Relaxed structures from a DFT study of these cases:
- a 2-atom Sn cluster on bare α-Al2O3(0001)
- a single Sn adatom on bare α-Al2O3(0001)
- a 3-atom Sn cluster on bare α-Al2O3(0001)
- a 4-atom Sn cluster on bare α-Al2O3(0001)
- a 5-atom Sn cluster on bare α-Al2O3(0001)
- a 6-atom Sn cluster on bare α-Al2O3(0001)

They can include metastable forms and reference structures, such as a clean host or a free molecule. Learned potentials proposed many of the starting structures, and made any amorphous part.

A slab (Al56O84Sn6), relaxed in PBEsol with the first 35 atoms held:
146
Lattice="12.5758 0 0 -6.2879 10.891 0 0 0 25.3" pbc="T T F"
Al 0.001 0 2
Al 8.085 1.556 2
Al 3.594 3.112 2
Al -0.897 4.668 2
Al 7.187 6.224 2
Al 2.696 7.78 2
Al -1.796 9.336 2
O 11.002 0.59 2.137
O 1.299 1.069 2.137
O 3.871 1.453 2.137
O 6.511 2.146 2.137
O 9.383 2.625 2.137
O -0.621 3.009 2.137
O 2.019 3.702 2.137
O 4.892 4.181 2.137
O 7.464 4.565 2.137
O -2.472 5.258 2.137
O 0.401 5.737 2.137
O 2.972 6.121 2.137
O 5.612 6.814 2.137
O -4.091 7.293 2.137
O -1.519 7.677 2.137
O 1.121 8.369 2.137
O 3.994 8.848 2.137
O 6.565 9.233 2.137
O -3.37 9.925 2.137
O -0.498 10.404 2.137
O 2.074 10.789 2.137
Al 5.39 1.038 3.002
Al 0.899 2.593 3.002
Al 8.984 4.149 3.002
Al 4.492 5.705 3.002
Al 0.001 7.261 3.002
Al -4.49 8.817 3.002
Al 3.594 10.373 3.002
Al 2.7 0.531 3.294
Al 10.777 2.079 3.294
Al 6.285 3.626 3.297
Al 1.799 5.186 3.304
Al -2.69 6.732 3.294
Al 5.378 8.297 3.29
Al 0.906 9.854 3.298
O 4.255 0.041 4.318
O 6.777 0.552 4.292
O 9.595 0.927 4.279
O -0.21 1.636 4.268
O 2.303 2.112 4.297
O 5.096 2.476 4.289
O 7.863 3.182 4.29
O 10.375 3.685 4.28
O 0.619 4.055 4.287
O 3.379 4.733 4.287
O 5.88 5.213 4.278
O 8.688 5.63 4.309
O -1.116 6.3 4.295
O 1.396 6.788 4.293
O 4.212 7.151 4.282
O 6.986 7.831 4.291
O -3.08 8.347 4.307
O -0.277 8.711 4.299
O 2.482 9.397 4.285
O 5.024 9.884 4.295
O -4.777 10.261 4.287
Al 0 0.052 5.157
Al 8.081 1.553 5.183
Al 3.597 3.122 5.205
Al -0.896 4.673 5.183
Al 7.138 6.185 5.177
Al 2.7 7.771 5.19
Al -1.749 9.32 5.201
Al -4.485 8.809 5.467
Al 5.382 1.042 5.61
Al 0.918 2.619 5.641
Al 8.989 4.152 5.629
Al 4.466 5.698 5.638
Al 0.015 7.255 5.628
Al 3.582 10.367 5.625
O 11.209 0.48 6.425
O -0.626 3.237 6.44
O 3.806 8.725 6.441
O 8.357 0.116 6.484
O 1.109 0.945 6.469
O 3.873 1.649 6.514
O 6.674 2.035 6.497
O 9.203 2.506 6.457
O 2.224 3.614 6.489
O 4.713 4.073 6.494
O 7.47 4.81 6.482
O -2.286 5.165 6.484
O 0.222 5.648 6.516
O 2.957 6.336 6.493
O 5.81 6.706 6.472
O -1.525 7.894 6.53
O 1.287 8.274 6.52
O -0.719 10.305 6.522
O 8.319 7.306 6.625
O 6.685 9.365 6.574
O -3.315 9.758 6.631
Al 10.793 2.085 7.402
Al 2.663 0.611 7.534
Al 6.277 3.626 7.508
Al 1.811 5.177 7.55
Al -2.663 6.671 7.535
Al 5.324 8.286 7.454
Al 0.953 9.862 7.548
Al 12.513 0.06 7.768
Al 8.113 1.554 7.775
Al 3.562 3.145 7.822
Al -0.854 4.639 7.781
Al 7.181 6.164 7.804
Al 2.697 7.8 7.792
Al -1.773 9.341 7.826
Al -4.517 8.827 7.96
O 5.123 9.782 8.519
O 9.659 1.109 8.633
O -0.407 1.594 8.588
O 2.403 2.038 8.648
O 7.697 3.09 8.61
O -2.044 3.552 8.58
O 0.641 4.212 8.649
O 4.228 7.35 8.616
O 6.792 7.767 8.639
O 6.975 0.455 8.661
O 5.099 2.71 8.671
O 3.224 4.673 8.706
O 6.051 5.108 8.67
O 8.716 5.751 8.688
O -1.29 6.18 8.685
O 1.599 6.678 8.691
O -2.991 8.236 8.702
O -0.271 8.922 8.701
O 2.355 9.339 8.661
O -4.814 10.447 8.673
O -2.226 10.87 8.674
Al 5.388 1.047 8.761
Al 0.021 7.254 8.861
Al 4.511 5.73 9.093
Al 8.98 4.092 9.159
Al 0.866 2.601 9.322
Al 3.654 10.341 9.284
Sn 10.446 2.102 10.722
Sn 6.316 7.759 10.828
Sn -3.2 7.947 10.924
Sn -4.691 10.515 10.904
Sn 4.864 10.304 11.984
Sn 0.505 2.005 12.098

A slab (Al56O84Sn6), relaxed in rev-vdW-DF2 with the first 35 atoms held:
146
Lattice="12.5758 0 0 -6.2879 10.891 0 0 0 25.3" pbc="T T F"
Al 0.001 0 2
Al 8.085 1.556 2
Al 3.594 3.112 2
Al -0.897 4.668 2
Al 7.187 6.224 2
Al 2.696 7.78 2
Al -1.796 9.336 2
O 11.002 0.59 2.137
O 1.299 1.069 2.137
O 3.871 1.453 2.137
O 6.511 2.146 2.137
O 9.383 2.625 2.137
O -0.621 3.009 2.137
O 2.019 3.702 2.137
O 4.892 4.181 2.137
O 7.464 4.565 2.137
O -2.472 5.258 2.137
O 0.401 5.737 2.137
O 2.972 6.121 2.137
O 5.612 6.814 2.137
O -4.091 7.293 2.137
O -1.519 7.677 2.137
O 1.121 8.369 2.137
O 3.994 8.848 2.137
O 6.565 9.233 2.137
O -3.37 9.925 2.137
O -0.498 10.404 2.137
O 2.074 10.789 2.137
Al 5.39 1.038 3.002
Al 0.899 2.593 3.002
Al 8.984 4.149 3.002
Al 4.492 5.705 3.002
Al 0.001 7.261 3.002
Al -4.49 8.817 3.002
Al 3.594 10.373 3.002
Al 2.7 0.53 3.302
Al 10.777 2.079 3.301
Al 6.285 3.625 3.304
Al 1.799 5.186 3.312
Al -2.689 6.732 3.301
Al 5.379 8.297 3.299
Al 0.907 9.854 3.305
O 4.254 0.039 4.328
O 6.779 0.552 4.301
O 9.596 0.929 4.29
O -0.213 1.635 4.278
O 2.303 2.111 4.304
O 5.096 2.478 4.299
O 7.863 3.183 4.3
O 10.376 3.685 4.289
O 0.618 4.055 4.296
O 3.378 4.732 4.299
O 5.881 5.213 4.288
O 8.688 5.632 4.32
O -1.117 6.299 4.304
O 1.399 6.786 4.304
O 4.212 7.153 4.294
O 6.984 7.831 4.304
O -3.08 8.347 4.317
O -0.275 8.711 4.306
O 2.483 9.397 4.295
O 5.026 9.884 4.307
O -4.779 10.263 4.3
Al -0.002 0.053 5.175
Al 8.081 1.554 5.198
Al 3.595 3.119 5.216
Al -0.895 4.673 5.196
Al 7.137 6.185 5.19
Al 2.699 7.773 5.205
Al -1.746 9.318 5.21
Al -4.486 8.812 5.483
Al 5.383 1.042 5.632
Al 8.989 4.151 5.642
Al 0.017 7.254 5.647
Al 3.583 10.366 5.642
Al 0.916 2.618 5.655
Al 4.466 5.698 5.652
O 8.358 0.113 6.507
O 11.208 0.478 6.452
O 1.109 0.946 6.489
O 3.868 1.65 6.526
O 6.678 2.038 6.512
O 9.206 2.508 6.478
O -0.628 3.234 6.463
O 2.219 3.613 6.508
O 4.714 4.073 6.515
O 7.471 4.809 6.502
O -2.289 5.166 6.504
O 0.221 5.644 6.53
O 2.958 6.333 6.518
O 5.808 6.707 6.496
O -1.527 7.895 6.542
O 1.291 8.275 6.536
O 3.81 8.727 6.467
O -0.715 10.299 6.536
O 8.32 7.309 6.645
O 6.683 9.362 6.601
O -3.315 9.764 6.651
Al 10.793 2.086 7.433
Al 6.278 3.622 7.527
Al -2.658 6.677 7.549
Al 5.323 8.288 7.489
Al 2.666 0.61 7.552
Al 1.803 5.177 7.566
Al 0.951 9.86 7.567
Al 12.515 0.06 7.803
Al 8.113 1.554 7.8
Al 3.561 3.139 7.843
Al -0.858 4.642 7.805
Al 7.18 6.166 7.827
Al 2.694 7.798 7.821
Al -1.766 9.343 7.844
Al -4.516 8.827 7.989
O -0.4 1.595 8.621
O 7.697 3.092 8.637
O -2.049 3.558 8.615
O 5.123 9.785 8.565
O 6.971 0.457 8.693
O 9.653 1.111 8.669
O 2.403 2.036 8.674
O 5.098 2.703 8.7
O 0.636 4.216 8.675
O 3.217 4.665 8.728
O 6.047 5.109 8.696
O 8.716 5.757 8.713
O -1.286 6.186 8.711
O 1.589 6.681 8.72
O 4.226 7.344 8.653
O 6.799 7.765 8.678
O -2.982 8.241 8.724
O -0.27 8.916 8.73
O 2.354 9.339 8.69
O -4.809 10.446 8.706
O -2.216 10.871 8.704
Al 5.391 1.047 8.882
Al 0.019 7.254 8.973
Al 4.503 5.72 9.122
Al 8.975 4.101 9.194
Al 3.648 10.346 9.322
Al 0.869 2.609 9.353
Sn 10.419 2.125 10.803
Sn 6.361 7.732 10.897
Sn -3.127 7.932 10.958
Sn -4.637 10.536 10.962
Sn 4.861 10.302 12.056
Sn 0.529 2.061 12.153

A slab (Al56O84Sn6), relaxed in PBEsol with the first 35 atoms held:
146
Lattice="12.5758 0 0 -6.2879 10.891 0 0 0 25.3" pbc="T T F"
Al 0.001 0 2
Al 8.085 1.556 2
Al 3.594 3.112 2
Al -0.897 4.668 2
Al 7.187 6.224 2
Al 2.696 7.78 2
Al -1.796 9.336 2
O 11.002 0.59 2.137
O 1.299 1.069 2.137
O 3.871 1.453 2.137
O 6.511 2.146 2.137
O 9.383 2.625 2.137
O -0.621 3.009 2.137
O 2.019 3.702 2.137
O 4.892 4.181 2.137
O 7.464 4.565 2.137
O -2.472 5.258 2.137
O 0.401 5.737 2.137
O 2.972 6.121 2.137
O 5.612 6.814 2.137
O -4.091 7.293 2.137
O -1.519 7.677 2.137
O 1.121 8.369 2.137
O 3.994 8.848 2.137
O 6.565 9.233 2.137
O -3.37 9.925 2.137
O -0.498 10.404 2.137
O 2.074 10.789 2.137
Al 5.39 1.038 3.002
Al 0.899 2.593 3.002
Al 8.984 4.149 3.002
Al 4.492 5.705 3.002
Al 0.001 7.261 3.002
Al -4.49 8.817 3.002
Al 3.594 10.373 3.002
Al 2.701 0.518 3.299
Al 10.781 2.084 3.296
Al 6.289 3.633 3.297
Al 1.796 5.182 3.299
Al -2.695 6.743 3.299
Al 5.395 8.289 3.287
Al 0.891 9.856 3.293
O 4.29 0.066 4.287
O 6.817 0.553 4.311
O 9.59 0.925 4.292
O -0.233 1.606 4.317
O 2.292 2.112 4.301
O 5.108 2.481 4.289
O 7.866 3.178 4.281
O 10.386 3.665 4.29
O 0.603 4.039 4.302
O 3.368 4.734 4.297
O 5.881 5.233 4.274
O 8.701 5.599 4.274
O -1.109 6.29 4.291
O 1.393 6.775 4.29
O 4.193 7.173 4.295
O 6.968 7.854 4.276
O -3.082 8.343 4.288
O -0.279 8.715 4.296
O 2.484 9.385 4.289
O 4.998 9.904 4.287
O -4.766 10.273 4.286
Al 8.089 1.595 5.203
Al 3.598 3.106 5.197
Al -0.911 4.672 5.203
Al 7.19 6.225 5.161
Al 2.672 7.751 5.183
Al -1.793 9.342 5.198
Al -6.252 10.878 5.191
Al 3.597 10.362 5.471
Al 5.394 1.035 5.606
Al 0.888 2.601 5.617
Al 8.979 4.164 5.635
Al 4.492 5.69 5.624
Al -0.013 7.256 5.605
Al -4.47 8.813 5.626
O 7.437 4.785 6.446
O 5.778 6.727 6.447
O 8.298 7.181 6.447
O 1.086 0.969 6.515
O 3.883 1.649 6.511
O 6.702 2.016 6.507
O 9.19 2.519 6.475
O -0.624 3.208 6.531
O 2.184 3.595 6.517
O 4.702 4.059 6.467
O -2.281 5.159 6.477
O 0.222 5.654 6.523
O 2.99 6.362 6.51
O -1.509 7.886 6.51
O 1.295 8.252 6.502
O 3.83 8.809 6.544
O 6.56 9.469 6.462
O -3.179 9.83 6.479
O -0.668 10.313 6.512
O 8.466 0.027 6.572
O 11.077 0.409 6.603
Al 5.456 8.277 7.407
Al 2.694 0.495 7.53
Al 6.291 3.669 7.496
Al 1.807 5.186 7.538
Al -2.729 6.747 7.498
Al 0.876 9.84 7.549
Al 10.74 2.135 7.584
Al 7.179 6.229 7.739
Al 8.082 1.629 7.842
Al 3.605 3.137 7.793
Al -0.936 4.68 7.807
Al 2.683 7.748 7.78
Al -1.832 9.326 7.8
Al -6.254 10.877 7.828
Al 3.553 10.447 7.992
O 9.601 1.144 8.644
O 7.685 3.149 8.648
O 6.031 5.151 8.587
O 8.689 5.803 8.592
O 6.787 7.785 8.568
O -2.958 8.227 8.643
O 2.369 9.305 8.634
O 5.093 9.755 8.644
O 6.973 0.453 8.652
Al 5.386 1.046 8.731
O -0.406 1.517 8.672
O 2.478 2.002 8.654
O 5.125 2.72 8.661
O -2.07 3.601 8.695
O 0.608 4.272 8.674
O 3.223 4.671 8.658
O -1.337 6.199 8.676
O 1.578 6.676 8.692
Al -0.02 7.252 8.745
O -0.285 8.925 8.675
O -4.763 10.419 8.675
O -2.205 10.854 8.676
Al 0.896 2.604 8.756
O 4.217 7.351 8.752
Al 8.953 4.196 9.176
Al 4.523 5.649 9.242
Al -4.499 8.776 9.183
Sn 4.273 8.771 10.464
Sn 7.932 5.31 11.477
Sn 7.331 8.149 11.82
Sn 5.136 5.97 11.964
Sn 5.323 8.188 13.863
Sn 7.31 6.09 14.122

A slab (Al56O84Sn6), relaxed in rev-vdW-DF2 with the first 35 atoms held:
146
Lattice="12.5758 0 0 -6.2879 10.891 0 0 0 25.3" pbc="T T F"
Al 0.001 0 2
Al 8.085 1.556 2
Al 3.594 3.112 2
Al -0.897 4.668 2
Al 7.187 6.224 2
Al 2.696 7.78 2
Al -1.796 9.336 2
O 11.002 0.59 2.137
O 1.299 1.069 2.137
O 3.871 1.453 2.137
O 6.511 2.146 2.137
O 9.383 2.625 2.137
O -0.621 3.009 2.137
O 2.019 3.702 2.137
O 4.892 4.181 2.137
O 7.464 4.565 2.137
O -2.472 5.258 2.137
O 0.401 5.737 2.137
O 2.972 6.121 2.137
O 5.612 6.814 2.137
O -4.091 7.293 2.137
O -1.519 7.677 2.137
O 1.121 8.369 2.137
O 3.994 8.848 2.137
O 6.565 9.233 2.137
O -3.37 9.925 2.137
O -0.498 10.404 2.137
O 2.074 10.789 2.137
Al 5.39 1.038 3.002
Al 0.899 2.593 3.002
Al 8.984 4.149 3.002
Al 4.492 5.705 3.002
Al 0.001 7.261 3.002
Al -4.49 8.817 3.002
Al 3.594 10.373 3.002
Al 2.701 0.519 3.307
Al 10.781 2.084 3.304
Al 6.288 3.634 3.305
Al 1.795 5.181 3.307
Al -2.694 6.743 3.307
Al 5.395 8.289 3.295
Al 0.89 9.856 3.302
O 4.289 0.064 4.298
O 6.819 0.552 4.322
O 9.589 0.927 4.304
O -0.235 1.604 4.328
O 2.292 2.111 4.311
O 5.108 2.482 4.3
O 7.865 3.18 4.29
O 10.386 3.666 4.299
O 0.604 4.039 4.311
O 3.368 4.733 4.308
O 5.883 5.233 4.285
O 8.701 5.602 4.285
O -1.11 6.289 4.301
O 1.395 6.773 4.301
O 4.193 7.175 4.306
O 6.967 7.852 4.287
O -3.081 8.343 4.298
O -0.278 8.715 4.304
O 2.484 9.386 4.299
O 4.999 9.904 4.299
O -4.765 10.273 4.296
Al 8.087 1.6 5.215
Al 3.596 3.105 5.21
Al -0.91 4.67 5.215
Al 7.19 6.226 5.177
Al 2.67 7.751 5.195
Al -1.791 9.339 5.21
Al -6.249 10.878 5.205
Al 3.597 10.363 5.484
Al 5.393 1.034 5.63
Al 0.887 2.601 5.639
Al 8.979 4.167 5.65
Al 4.492 5.69 5.641
Al -0.014 7.253 5.629
Al -4.469 8.813 5.64
O 1.085 0.965 6.534
O 3.876 1.65 6.529
O 6.705 2.018 6.523
O 9.19 2.523 6.494
O -0.63 3.208 6.546
O 2.186 3.598 6.533
O 4.705 4.06 6.49
O 7.439 4.785 6.468
O -2.282 5.162 6.498
O 0.224 5.645 6.54
O 2.988 6.359 6.533
O 5.775 6.727 6.473
O 8.297 7.185 6.471
O -1.514 7.886 6.526
O 1.298 8.253 6.519
O 6.561 9.467 6.485
O -3.181 9.832 6.502
O -0.667 10.306 6.529
O 8.464 0.023 6.594
O 11.074 0.413 6.625
O 3.833 8.809 6.565
Al 5.459 8.278 7.431
Al 2.694 0.498 7.55
Al 6.291 3.67 7.519
Al -2.728 6.748 7.522
Al 10.742 2.141 7.603
Al 1.805 5.182 7.557
Al 0.87 9.838 7.565
Al 3.602 3.135 7.815
Al -0.932 4.681 7.827
Al 7.18 6.229 7.769
Al 2.681 7.745 7.803
Al -1.831 9.325 7.822
Al 8.076 1.632 7.866
Al -6.251 10.882 7.855
Al 3.553 10.453 8.01
O 6.029 5.151 8.617
O 8.691 5.801 8.621
O 6.786 7.784 8.604
O 6.967 0.455 8.684
O 9.598 1.147 8.668
O -0.401 1.52 8.708
O 2.474 2.005 8.69
O 5.12 2.713 8.695
O 7.685 3.15 8.678
O -2.067 3.605 8.72
O 0.608 4.266 8.708
O 3.224 4.67 8.685
O -1.328 6.2 8.707
O 1.572 6.679 8.726
O -2.957 8.229 8.672
O -0.286 8.921 8.709
O 2.371 9.307 8.659
O 5.089 9.761 8.672
O -4.763 10.419 8.707
O -2.199 10.856 8.706
O 4.207 7.35 8.794
Al 5.386 1.046 8.856
Al 0.896 2.603 8.875
Al -0.02 7.255 8.87
Al 8.955 4.195 9.216
Al -4.498 8.775 9.224
Al 4.524 5.647 9.286
Sn 4.227 8.803 10.497
Sn 7.946 5.284 11.56
Sn 7.35 8.162 11.894
Sn 5.115 5.934 12.037
Sn 5.311 8.185 13.943
Sn 7.323 6.067 14.226
